Relaxed structures from a DFT study of a free-standing (010) film of 6 cation layers cut from monoclinic (P21/c) HfO2; in-plane lattice relaxed, with areas as cut, bare

They can include metastable forms, forms that only their symmetry keeps from distorting, and reference structures, such as a clean host or a free molecule. Many lattices were held, and may come from another functional. Learned potentials proposed many of the starting structures, and made any amorphous part.

A film (12 Hf and 24 O atoms), relaxed in r2SCAN+rVV10 with the lattice free:
36
Lattice="5.092 -0.0246 0 0.8244 5.0732 0 0 0 28.9" pbc="T T F"
O 2.525 0.028 7.02
O 5.492 2.534 7.027
Hf 1.473 1.298 8.088
Hf 4.419 3.814 8.082
O 5.081 0.023 8.872
O 2.94 2.546 8.92
O 2.577 -0.011 9.63
O 5.471 2.636 9.676
Hf 4.005 1.231 10.477
Hf 1.859 3.87 10.506
O 0.6 0.612 11.391
O 3.168 2.693 11.639
O 3.136 0.22 12.132
O 0.85 3.307 12.216
Hf 1.688 1.529 12.937
Hf 4.309 3.698 13.371
O 5.028 1.732 13.972
O 2.702 2.706 14.375
O 2.29 0.169 14.526
O 5.44 4.268 14.929
Hf 3.897 1.162 15.53
Hf 2.101 4.066 15.963
O 0.438 0.77 16.685
O 3.549 2.757 16.768
O 2.757 0.156 17.261
O 1.013 3.148 17.509
Hf 1.448 1.333 18.394
Hf 4.418 3.767 18.423
O 5.061 0.099 19.224
O 2.991 2.525 19.27
O 2.53 0.009 19.981
O 5.495 2.56 20.028
Hf 4.01 1.277 20.818
Hf 1.888 3.835 20.812
O 5.084 -0.002 21.873
O 2.941 2.565 21.88
